Relaxed surfaces of Bi4Y2Mg2NiCu (R3m)

Miller indices refer to the conventional cell with roughly a = 4.3 Å, c = 43.4 Å. A slab's termination, or an adsorbate's site, needn't be the most stable one. Unless it was free, the lattice is the bulk crystal's, which may come from another functional.

A (01-18) slab (24 Bi, 6 Cu, 12 Mg, 6 Ni and 12 Y atoms), relaxed in r2SCAN with the first 38 atoms held:
60
Lattice="8.8859 0 0 0 17.894 0 0 0 24.7733" pbc="T T F"
Ni 0.001 2.333 6.885
Cu 4.44 15.535 6.964
Bi 6.693 11.25 7.813
Bi 2.194 11.256 7.821
Bi 2.324 2.222 7.912
Bi 6.565 2.22 7.911
Bi 2.232 6.807 7.86
Bi 6.655 6.806 7.874
Bi 6.817 15.675 7.947
Mg 8.884 13.221 8.036
Bi 2.065 15.678 7.952
Mg 4.442 0.026 8.136
Y 0.001 4.602 8.128
Y 4.443 4.644 8.132
Y 0.003 9.019 8.13
Y 4.441 9.055 8.126
Mg 4.447 13.085 8.093
Mg 0 0.102 8.162
Ni 2.221 0.018 9.552
Ni 6.664 0.018 9.552
Cu 2.221 13.461 9.569
Cu 6.664 13.461 9.569
Mg 2.221 11.061 11.019
Mg 6.664 11.061 11.019
Bi 0 17.887 11.1
Bi 4.443 17.887 11.1
Y 2.221 2.35 11.185
Y 6.664 2.35 11.185
Bi 0 4.556 11.163
Bi 4.443 4.556 11.163
Y 2.221 6.802 11.17
Y 6.664 6.802 11.17
Bi 0 9.028 11.162
Bi 4.443 9.028 11.162
Bi 0 13.514 11.171
Bi 4.443 13.514 11.171
Mg 2.221 15.741 11.164
Mg 6.664 15.741 11.164
Ni 0.003 15.74 12.687
Ni 4.44 15.737 12.685
Cu 4.45 11.229 12.777
Cu 8.88 11.228 12.779
Mg 0.096 8.624 13.998
Mg 4.346 8.632 14.001
Y 4.511 0.202 14.219
Y 8.817 0.201 14.219
Y 0.067 4.542 14.206
Y 4.378 4.54 14.206
Mg 4.508 13.574 14.186
Mg 8.824 13.575 14.18
Bi 2.222 15.774 14.294
Bi 6.663 15.762 14.294
Bi 2.224 11.214 14.399
Bi 6.665 11.47 14.42
Bi 2.222 2.306 14.462
Bi 6.665 2.412 14.452
Bi 6.664 6.665 14.543
Bi 2.224 6.763 14.492
Cu 6.665 9.096 15.213
Ni 2.223 13.497 15.37

A (01-18) slab (24 Bi, 6 Cu, 12 Mg, 6 Ni and 12 Y atoms), relaxed in r2SCAN with the first 38 atoms held:
60
Lattice="8.8859 0 0 0 17.894 0 0 0 24.7733" pbc="T T F"
Ni 2.221 13.48 6.9
Cu 6.662 9.092 7.07
Bi 6.662 6.662 7.732
Bi 2.22 2.299 7.812
Bi 6.663 2.403 7.822
Bi 2.221 6.762 7.785
Bi 2.223 11.207 7.896
Bi 6.664 11.458 7.886
Bi 2.221 15.76 7.971
Bi 6.662 15.753 7.972
Y 4.509 0.192 8.055
Y 8.817 0.191 8.055
Y 0.063 4.537 8.067
Y 4.377 4.537 8.067
Mg 4.51 13.556 8.076
Mg 8.819 13.556 8.081
Mg 0.098 8.633 8.279
Mg 4.339 8.64 8.276
Cu 0 11.255 9.552
Cu 4.443 11.255 9.552
Ni 0 15.705 9.569
Ni 4.443 15.705 9.569
Y 2.221 2.35 11.089
Y 6.664 2.35 11.089
Bi 0 4.556 11.11
Bi 4.443 4.556 11.11
Y 2.221 6.802 11.104
Y 6.664 6.802 11.104
Bi 0 9.028 11.111
Bi 4.443 9.028 11.111
Bi 0 13.514 11.102
Bi 4.443 13.514 11.102
Mg 2.221 15.741 11.109
Mg 6.664 15.741 11.109
Bi 0 17.887 11.173
Bi 4.443 17.887 11.173
Mg 2.221 11.061 11.254
Mg 6.664 11.061 11.254
Ni 2.228 0.018 12.724
Ni 6.657 0.013 12.727
Cu 2.212 13.425 12.672
Cu 6.675 13.415 12.663
Mg 4.441 0.016 14.142
Mg -0.001 0.088 14.111
Y 0.001 4.595 14.146
Y 4.443 4.639 14.142
Y 0.004 9.01 14.144
Y 4.441 9.047 14.148
Mg 4.449 13.073 14.164
Mg 8.883 13.212 14.236
Bi 2.067 15.659 14.305
Bi 6.814 15.651 14.306
Bi 2.324 2.216 14.363
Bi 6.563 2.212 14.363
Bi 2.232 6.8 14.414
Bi 6.655 6.799 14.4
Bi 2.193 11.249 14.453
Bi 6.694 11.242 14.462
Cu 4.441 15.514 15.299
Ni 0 2.323 15.387

A (01-18) slab with H added as an adsorbate (24 Bi, 6 Cu, 1 H, 12 Mg, 6 Ni and 12 Y atoms), relaxed in r2SCAN with the first 38 atoms held:
61
Lattice="8.8859 0 0 0 17.894 0 0 0 24.7733" pbc="T T F"
Ni 2.221 13.48 6.9
Cu 6.662 9.092 7.07
Bi 6.662 6.662 7.732
Bi 2.22 2.299 7.812
Bi 6.663 2.403 7.822
Bi 2.221 6.762 7.785
Bi 2.223 11.207 7.896
Bi 6.664 11.458 7.886
Bi 2.221 15.76 7.971
Bi 6.662 15.753 7.972
Y 4.509 0.192 8.055
Y 8.817 0.191 8.055
Y 0.063 4.537 8.067
Y 4.377 4.537 8.067
Mg 4.51 13.556 8.076
Mg 8.819 13.556 8.081
Mg 0.098 8.633 8.279
Mg 4.339 8.64 8.276
Cu 0 11.255 9.552
Cu 4.443 11.255 9.552
Ni 0 15.705 9.569
Ni 4.443 15.705 9.569
Y 2.221 2.35 11.089
Y 6.664 2.35 11.089
Bi 0 4.556 11.11
Bi 4.443 4.556 11.11
Y 2.221 6.802 11.104
Y 6.664 6.802 11.104
Bi 0 9.028 11.111
Bi 4.443 9.028 11.111
Bi 0 13.514 11.102
Bi 4.443 13.514 11.102
Mg 2.221 15.741 11.109
Mg 6.664 15.741 11.109
Bi 0 17.887 11.173
Bi 4.443 17.887 11.173
Mg 2.221 11.061 11.254
Mg 6.664 11.061 11.254
Cu 2.211 13.427 12.672
Cu 6.674 13.42 12.667
Ni 2.219 17.89 12.701
Ni 6.663 17.887 12.706
Mg 4.438 0.061 14.147
Y 4.439 4.609 14.141
Y 0.002 9.015 14.145
Y 4.439 9.086 14.147
Mg -0.001 0.163 14.168
Y 0 4.704 14.227
Mg 4.448 13.117 14.175
Mg 8.882 13.272 14.249
Bi 2.28 2.186 14.34
Bi 6.599 2.182 14.344
Bi 2.069 15.68 14.296
Bi 6.806 15.677 14.302
Bi 2.269 6.839 14.401
Bi 6.614 6.837 14.382
Bi 2.18 11.281 14.452
Bi 6.705 11.275 14.462
Cu 4.437 15.551 15.31
Ni 8.883 2.521 15.487
H 8.847 3.851 16.29

A (01-18) slab with H added as an adsorbate (24 Bi, 6 Cu, 1 H, 12 Mg, 6 Ni and 12 Y atoms), relaxed in r2SCAN with the first 38 atoms held:
61
Lattice="8.8859 0 0 0 17.894 0 0 0 24.7733" pbc="T T F"
Ni 0.001 2.333 6.885
Cu 4.44 15.535 6.964
Bi 6.693 11.25 7.813
Bi 2.194 11.256 7.821
Bi 2.324 2.222 7.912
Bi 6.565 2.22 7.911
Bi 2.232 6.807 7.86
Bi 6.655 6.806 7.874
Bi 6.817 15.675 7.947
Mg 8.884 13.221 8.036
Bi 2.065 15.678 7.952
Mg 4.442 0.026 8.136
Y 0.001 4.602 8.128
Y 4.443 4.644 8.132
Y 0.003 9.019 8.13
Y 4.441 9.055 8.126
Mg 4.447 13.085 8.093
Mg 0 0.102 8.162
Ni 2.221 0.018 9.552
Ni 6.664 0.018 9.552
Cu 2.221 13.461 9.569
Cu 6.664 13.461 9.569
Mg 2.221 11.061 11.019
Mg 6.664 11.061 11.019
Bi 0 17.887 11.1
Bi 4.443 17.887 11.1
Y 2.221 2.35 11.185
Y 6.664 2.35 11.185
Bi 0 4.556 11.163
Bi 4.443 4.556 11.163
Y 2.221 6.802 11.17
Y 6.664 6.802 11.17
Bi 0 9.028 11.162
Bi 4.443 9.028 11.162
Bi 0 13.514 11.171
Bi 4.443 13.514 11.171
Mg 2.221 15.741 11.164
Mg 6.664 15.741 11.164
Cu 4.513 11.242 12.722
Ni 4.427 15.735 12.661
Ni 8.877 15.731 12.69
Cu 0.033 11.254 12.796
Mg 0.037 8.615 13.989
Mg 4.287 8.68 14.018
Y 4.485 0.212 14.223
Y 8.796 0.195 14.22
Y 0.041 4.549 14.207
Y 4.341 4.54 14.204
Mg 4.457 13.57 14.217
Bi 2.219 15.769 14.238
Bi 6.615 15.777 14.292
Bi 6.644 2.409 14.445
Bi 2.328 11.246 14.375
Bi 6.682 11.424 14.404
Mg 8.664 13.637 14.367
Bi 2.194 2.301 14.462
Bi 6.619 6.656 14.532
Bi 2.191 6.769 14.487
Cu 6.628 9.07 15.249
Ni 2.013 13.495 15.389
H 0.701 13.867 16.094

A (01-18) slab with H added as an adsorbate (24 Bi, 6 Cu, 1 H, 12 Mg, 6 Ni and 12 Y atoms), relaxed in r2SCAN with the first 38 atoms held:
61
Lattice="8.8859 0 0 0 17.894 0 0 0 24.7733" pbc="T T F"
Ni 2.221 13.48 6.9
Cu 6.662 9.092 7.07
Bi 6.662 6.662 7.732
Bi 2.22 2.299 7.812
Bi 6.663 2.403 7.822
Bi 2.221 6.762 7.785
Bi 2.223 11.207 7.896
Bi 6.664 11.458 7.886
Bi 2.221 15.76 7.971
Bi 6.662 15.753 7.972
Y 4.509 0.192 8.055
Y 8.817 0.191 8.055
Y 0.063 4.537 8.067
Y 4.377 4.537 8.067
Mg 4.51 13.556 8.076
Mg 8.819 13.556 8.081
Mg 0.098 8.633 8.279
Mg 4.339 8.64 8.276
Cu 0 11.255 9.552
Cu 4.443 11.255 9.552
Ni 0 15.705 9.569
Ni 4.443 15.705 9.569
Y 2.221 2.35 11.089
Y 6.664 2.35 11.089
Bi 0 4.556 11.11
Bi 4.443 4.556 11.11
Y 2.221 6.802 11.104
Y 6.664 6.802 11.104
Bi 0 9.028 11.111
Bi 4.443 9.028 11.111
Bi 0 13.514 11.102
Bi 4.443 13.514 11.102
Mg 2.221 15.741 11.109
Mg 6.664 15.741 11.109
Bi 0 17.887 11.173
Bi 4.443 17.887 11.173
Mg 2.221 11.061 11.254
Mg 6.664 11.061 11.254
Ni 2.23 0.022 12.697
Ni 6.658 0.016 12.7
Cu 2.243 13.424 12.706
Cu 6.646 13.416 12.7
Mg 0.002 0.05 14.111
Y 0.003 4.563 14.147
Y 4.444 4.604 14.142
Y 0.007 8.948 14.141
Y 4.442 9.036 14.151
Mg 8.885 13.3 14.243
Mg 4.442 17.721 14.2
Bi 2.094 15.714 14.259
Bi 6.786 15.708 14.263
Bi 2.344 2.176 14.358
Bi 6.545 2.17 14.359
Bi 2.245 6.772 14.415
Bi 6.646 6.773 14.396
Bi 2.138 11.21 14.383
Bi 6.754 11.202 14.392
Mg 4.45 12.909 14.483
Ni 0.001 2.301 15.361
Cu 4.439 15.284 15.409
H 4.436 13.856 16.102
